Relaxed structures: Ni5Al3 with Cu on 5 of 15 Ni sites

The cell and atoms relaxed within their starting symmetry. The learned potential PET-MAD chose the sites of any additives.

The crystal (Al9Cu5Ni10), relaxed in r2SCAN:
{"group": "C2/m", "cell": {"a": 10.798, "b": 6.364, "c": 8.56, "beta": 107.75}, "sites": [["Al", "2a", 0, 0, 0], ["Al", "4i", 0.0714, 0, 0.3438], ["Al", "4i", 0.0856, 0.5, 0.3146], ["Al", "4i", 0.1655, 0.5, 0.6715], ["Al", "4i", 0.2425, 0.5, 0.0145], ["Cu", "2b", 0, 0.5, 0], ["Cu", "4f", 0.25, 0.25, 0.5], ["Cu", "4i", 0.1677, 0, 0.6655], ["Ni", "4h", 0, 0.2781, 0.5], ["Ni", "8j", 0.0843, 0.2477, 0.8345], ["Ni", "8j", 0.166, 0.2243, 0.1662]]}
